Relaxed surfaces of OZn2H2 (I-4m2)

Miller indices refer to the conventional cell with roughly a = 3.1 Å, c = 11.1 Å. A slab's termination, or an adsorbate's site, needn't be the most stable one. Unless it was free, the lattice is the bulk crystal's, which may come from another functional.

A (001) slab (6 H, 3 O and 6 Zn atoms), relaxed in r2SCAN:
15
Lattice="3.0098 0 0 0 3.0098 0 0 0 30.503" pbc="T T F"
H 0 0 6.973
Zn 0 1.505 7.791
O 1.505 1.505 9.033
Zn 1.505 0 10.277
H 0 0 11.087
H 1.505 1.505 13.196
Zn 1.505 0 14.008
O 0 0 15.251
Zn 0 1.505 16.495
H 1.505 1.505 17.307
H 0 0 19.416
Zn 0 1.505 20.226
O 1.505 1.505 21.47
Zn 1.505 0 22.712
H 0 0 23.53
